Relaxed point defects in AgGa2AsSe2 (I-4m2)

Each is one defect in a periodic cell, named by the atoms that it adds and removes. Nearby atoms may have rearranged, and its site needn't be the most stable one. Unless it was free, the lattice is the bulk crystal's, which may come from another functional.

One Se vacancy (Ag10As10Ga20Se19), relaxed in r2SCANh:
59
Lattice="5.9598 -1.9866 -9.1619 13.9062 5.9598 -9.1619 1.9866 -9.933 9.1619" pbc="T T T"
Ga 17.882 1.965 -15.198
As 15.9 1.98 -13.781
Ga 15.851 0.001 -12.355
Ga 11.921 -0.011 -12.317
Ga 15.952 3.969 -12.349
Se 17.864 0.025 -10.959
Se 13.906 3.946 -10.99
Se 9.955 -0.166 -10.889
Se 13.904 -0.17 -10.91
Ag 17.8 -2.001 -9.255
Ag 13.932 1.896 -9.295
Ag 10.607 -1.992 -7.584
Ag 13.222 -1.988 -7.566
Se 15.899 -5.968 -7.471
Se 19.953 -5.976 -7.467
Se 8.04 -1.992 -7.471
Se 15.79 -1.993 -7.468
Se 11.93 1.966 -7.513
Ga 11.907 -3.958 -6.105
Ga 11.908 -0.013 -6.105
Ga 7.925 -3.995 -6.02
Ga 15.904 -4.002 -6.024
Ga 7.925 0.016 -6.016
Ga 15.906 0.008 -6.017
As 13.881 -3.976 -4.654
As 13.88 -0.011 -4.651
As 13.904 -7.973 -4.624
As 5.946 -3.96 -4.607
As 9.937 -3.959 -4.642
As 17.887 -3.981 -4.624
As 5.948 -0.001 -4.614
As 9.945 -0.01 -4.645
Ga 5.932 -5.956 -3.221
Ga 9.944 -5.966 -3.227
Ga 13.886 -5.982 -3.23
Ga 5.949 -1.977 -3.15
Ga 9.87 -1.983 -3.191
Ga 13.9 -1.995 -3.223
Se 7.954 -9.912 -1.818
Se 11.916 -5.979 -1.794
Se 7.94 -5.948 -1.822
Se 11.907 -2.017 -1.813
Se 3.981 -1.826 -1.727
Se 7.931 -1.833 -1.742
Ag 11.9 -8.042 -0.11
Ag 3.961 -3.88 -0.106
Ag 7.967 -3.895 -0.124
Ag 7.911 -7.929 -0.032
Ag 11.984 -3.983 -0.021
Se 5.879 -7.948 1.681
Se 9.931 -7.945 1.7
Se 1.985 -3.981 1.703
Se 5.967 -3.961 1.658
Ga 5.965 -9.937 3.126
Ga 5.966 -5.961 3.115
Ga 9.937 -5.96 3.13
As 3.994 -5.975 4.543
Ga 4.041 -7.964 5.984
Ag 2.062 -9.938 9.06
